Relaxed crystal structures

Ti10CoSnSb4 (I422), relaxed in r2SCAN:
{"group": "I422", "cell": {"a": 10.457, "c": 5.234}, "sites": [["Ti", "4c", 0, 0.5, 0], ["Ti", "16k", 0.0752, 0.2188, 0.2381], ["Co", "2a", 0, 0, 0], ["Sn", "2b", 0, 0, 0.5], ["Sb", "8j", 0.1634, 0.6634, 0.25]]}

Ti6Co7 (R-3m), relaxed in r2SCAN:
{"group": "R-3m", "cell": {"a": 4.757, "c": 26.06}, "sites": [["Ti", "6c", 0, 0, 0.1665], ["Ti", "6c", 0, 0, 0.3464], ["Ti", "6c", 0, 0, 0.4504], ["Co", "3a", 0, 0, 0], ["Co", "18h", 0.1679, 0.8321, 0.9247]]}

Ti2Co11 (R-3m), relaxed in r2SCAN:
{"group": "R-3m", "cell": {"a": 4.612, "c": 24.699}, "sites": [["Ti", "6c", 0, 0, 0.3544], ["Co", "3a", 0, 0, 0], ["Co", "6c", 0, 0, 0.1653], ["Co", "6c", 0, 0, 0.4546], ["Co", "18h", 0.1652, 0.8348, 0.7479]]}

Ti5Co3 (P4/mmm), relaxed in r2SCAN:
{"group": "P4/mmm", "cell": {"a": 2.993, "c": 12.674}, "sites": [["Ti", "1a", 0, 0, 0], ["Ti", "2g", 0, 0, 0.2369], ["Ti", "2h", 0.5, 0.5, 0.3823], ["Co", "1b", 0, 0, 0.5], ["Co", "2h", 0.5, 0.5, 0.1166]]}

Ti3Co5 (Cmmm), no spin, relaxed in r2SCAN:
{"group": "Cmmm", "cell": {"a": 6.439, "b": 7.654, "c": 3.872}, "sites": [["Ti", "2a", 0, 0, 0], ["Ti", "4j", 0, 0.291, 0.5], ["Co", "2b", 0.5, 0, 0], ["Co", "4e", 0.25, 0.25, 0], ["Co", "4h", 0.2165, 0, 0.5]]}

Ti6Co5 (Cmmm), relaxed in r2SCAN:
{"group": "Cmmm", "cell": {"a": 4.176, "b": 12.497, "c": 5.913}, "sites": [["Ti", "4k", 0, 0, 0.2601], ["Ti", "8n", 0, 0.3384, 0.2547], ["Co", "2b", 0.5, 0, 0], ["Co", "4i", 0, 0.1686, 0], ["Co", "4j", 0, 0.1715, 0.5]]}
